Relaxed point defects in PtB (R-3m)

Each is one defect in a periodic cell, named by the atoms that it adds and removes. Nearby atoms may have rearranged, and its site needn't be the most stable one. Unless it was free, the lattice is the bulk crystal's, which may come from another functional.

Ir in place of one Pt atom (B36IrPt35), relaxed in r2SCAN:
72
Lattice="7.6975 0.8888 5.6706 3.079 7.1106 -5.6706 0 8.8883 5.6706" pbc="T T T"
Pt 4.601 7.991 -4.022
Pt 1.55 4.46 -1.652
Pt 6.141 7.11 -1.652
Ir 3.079 7.112 -1.639
Pt 4.611 9.763 -1.65
Pt 3.076 12.438 -1.647
B 3.079 3.558 -0.487
B 1.573 6.243 -0.481
B 4.584 6.241 -0.481
B 7.686 6.218 -0.493
B 3.078 8.849 -0.48
B 6.158 8.887 -0.487
B 4.613 11.545 -0.485
B 3.075 14.22 -0.495
B 1.536 4.452 0.49
B 4.622 4.453 0.49
B 3.08 7.112 0.459
B 6.157 7.104 0.488
B 9.235 7.109 0.478
B 4.616 9.776 0.492
B 7.707 9.772 0.491
B 6.158 12.443 0.491
B 3.081 12.451 0.493
B 4.618 15.112 0.476
Pt 3.079 3.56 1.646
Pt 7.703 6.222 1.649
Pt 6.16 8.885 1.647
Pt 9.255 8.877 1.646
Pt 7.698 11.553 1.648
Pt 3.079 14.24 1.646
Pt 6.153 14.226 1.645
Pt 6.157 3.556 1.653
Pt 1.545 6.226 1.659
Pt 4.615 6.228 1.66
Pt 3.081 8.884 1.659
Pt 4.619 11.554 1.652
Pt 4.614 2.667 4.019
Pt 7.701 2.676 4.017
Pt 3.071 5.327 4.023
Pt 6.16 5.333 4.024
Pt 1.54 8 4.016
Pt 4.627 7.996 4.023
Pt 7.712 8.001 4.019
Pt 9.242 10.65 4.02
Pt 3.082 10.673 4.023
Pt 6.156 10.672 4.024
Pt 4.611 13.345 4.019
Pt 7.701 13.322 4.021
B 6.157 1.781 5.175
B 4.617 4.443 5.183
B 7.706 4.453 5.182
B 3.08 7.109 5.176
B 6.168 7.112 5.187
B 1.542 9.78 5.179
B 4.617 9.777 5.182
B 7.694 9.777 5.184
B 6.15 12.45 5.185
B 9.239 12.432 5.185
B 7.698 2.671 6.149
B 6.161 5.334 6.161
B 4.622 7.999 6.16
B 7.701 7.993 6.16
B 3.07 10.664 6.164
B 6.158 10.667 6.164
B 9.245 10.665 6.162
B 7.698 13.331 6.159
Pt 7.698 4.439 7.322
Pt 6.158 7.11 7.325
Pt 4.616 9.779 7.318
Pt 7.701 9.773 7.319
Pt 9.239 12.444 7.32
Pt 6.147 8.886 9.688
